Relaxed point defects in BiCu3O6 (Cmmm)

Each is one defect in a periodic cell, named by the atoms that it adds and removes. Nearby atoms may have rearranged, and its site needn't be the most stable one. Unless it was free, the lattice is the bulk crystal's, which may come from another functional.

One O vacancy (Bi8Cu24O47, net moment 29.5 μB), relaxed in r2SCAN:
79
Lattice="-6.8511 0 6.6272 -6.8511 0 -6.6272 0 -9.8562 0" pbc="T T T"
Cu -6.851 -4.976 -6.577
Bi -6.851 -0.088 -6.537
O -6.851 -1.798 -4.97
O -8.942 -8.599 -3.432
O -4.761 -8.599 -3.432
O -8.17 -6.239 -3.414
O -5.532 -6.239 -3.414
Cu -6.851 -4.976 -3.364
Bi -6.851 -0.088 -3.404
O -8.187 -3.724 -3.302
O -5.515 -3.724 -3.302
O -8.959 -1.261 -3.342
O -4.743 -1.261 -3.342
O -6.851 -1.512 -1.751
O -6.851 -8.329 -1.723
Cu -8.559 -7.413 -1.716
Cu -5.143 -7.413 -1.716
O -10.277 -6.542 -1.657
O -3.426 -6.542 -1.657
O -10.277 -3.288 -1.657
O -3.426 -3.288 -1.657
Cu -8.567 -2.433 -1.689
Cu -5.135 -2.433 -1.689
Cu -11.994 -7.413 -1.597
Cu -1.708 -7.413 -1.597
Cu -11.986 -2.433 -1.624
Cu -1.716 -2.433 -1.624
O -8.149 -6.171 -0.077
O -5.553 -6.171 -0.077
Cu -6.851 -4.908 -0.074
Cu -10.269 -9.843 0.036
Bi -6.851 -9.813 -0.022
Cu -3.433 -9.843 0.036
O -8.955 -8.579 -0.007
O -4.747 -8.579 -0.007
Bi -10.207 -4.91 -0.017
Bi -3.495 -4.91 -0.017
O -12.366 -3.724 -0.011
O -8.168 -3.651 -0.044
O -5.535 -3.651 -0.044
O -1.336 -3.724 -0.011
O -11.594 -1.261 0.028
O -2.108 -1.261 0.028
O -8.94 -1.232 -0.023
O -4.762 -1.232 -0.023
O -11.612 -8.599 0.118
O -2.091 -8.599 0.118
O -12.383 -6.239 0.1
O -1.319 -6.239 0.1
O -6.851 -8.268 1.657
Cu -11.9 -7.374 1.657
Cu -1.802 -7.374 1.657
Cu -8.517 -7.338 1.657
Cu -5.185 -7.338 1.657
O -10.149 -6.394 1.657
O -3.553 -6.394 1.657
O -10.233 -3.363 1.657
O -3.469 -3.363 1.657
Cu -11.979 -2.559 1.657
Cu -1.723 -2.559 1.657
Cu -8.55 -2.437 1.657
Cu -5.152 -2.437 1.657
O -6.851 -1.557 1.657
Cu -10.269 -9.843 3.278
Bi -6.851 -9.813 3.336
Cu -3.433 -9.843 3.278
O -8.955 -8.579 3.321
O -4.747 -8.579 3.321
Bi -10.207 -4.91 3.331
Bi -3.495 -4.91 3.331
O -8.94 -1.232 3.336
O -4.762 -1.232 3.336
O -8.149 -6.171 3.391
O -5.553 -6.171 3.391
Cu -6.851 -4.908 3.388
O -8.168 -3.651 3.357
O -5.535 -3.651 3.357
O -6.851 -8.329 5.036
O -6.851 -1.512 5.064
